Relaxed crystal structures

NiPt (I41/amd), relaxed in r2SCAN:
{"group": "I4_1/amd", "origin": 1, "cell": {"a": 3.712, "c": 7.631}, "sites": [["Ni", "4a", 0, 0, 0], ["Pt", "4b", 0, 0, 0.5]]}

Ni3Pt4 (I4/mmm), relaxed in r2SCAN:
{"group": "I4/mmm", "cell": {"a": 2.722, "c": 25.395}, "sites": [["Ni", "2a", 0, 0, 0], ["Ni", "4e", 0, 0, 0.14], ["Pt", "4e", 0, 0, 0.4298], ["Pt", "4e", 0, 0, 0.2912]]}

NiPt (Pmma), relaxed in r2SCAN:
{"group": "Pmma", "cell": {"a": 4.314, "b": 2.732, "c": 4.468}, "sites": [["Ni", "2e", 0.25, 0, 0.312], ["Pt", "2f", 0.25, 0.5, 0.8059]]}

NiPt (Pmma), no spin, relaxed in r2SCAN:
{"group": "Pmma", "cell": {"a": 4.381, "b": 2.691, "c": 4.394}, "sites": [["Ni", "2e", 0.25, 0, 0.272], ["Pt", "2f", 0.25, 0.5, 0.77]]}

NiPt (P4/mmm), relaxed in r2SCAN:
{"group": "P4/mmm", "cell": {"a": 3.114, "c": 2.714}, "sites": [["Ni", "1a", 0, 0, 0], ["Pt", "1d", 0.5, 0.5, 0.5]]}

NiPt (Pmma), relaxed in r2SCAN:
{"group": "Pmma", "cell": {"a": 8.635, "b": 2.712, "c": 4.495}, "sites": [["Ni", "2a", 0, 0, 0], ["Ni", "2e", 0.25, 0, 0.3587], ["Pt", "2d", 0, 0.5, 0.5], ["Pt", "2f", 0.25, 0.5, 0.8696]]}

Ni5Pt7 (P4/mmm), relaxed in r2SCAN:
{"group": "P4/mmm", "cell": {"a": 3.838, "c": 11.019}, "sites": [["Ni", "1a", 0, 0, 0], ["Ni", "2g", 0, 0, 0.3377], ["Ni", "2h", 0.5, 0.5, 0.3374], ["Pt", "1c", 0.5, 0.5, 0], ["Pt", "4i", 0, 0.5, 0.1778], ["Pt", "2e", 0, 0.5, 0.5]]}

Ni3Pt4 (Immm), relaxed in r2SCAN:
{"group": "Immm", "cell": {"a": 19.178, "b": 2.716, "c": 3.625}, "sites": [["Ni", "2a", 0, 0, 0], ["Ni", "4e", 0.1404, 0, 0], ["Pt", "4e", 0.4305, 0, 0], ["Pt", "4e", 0.2907, 0, 0]]}
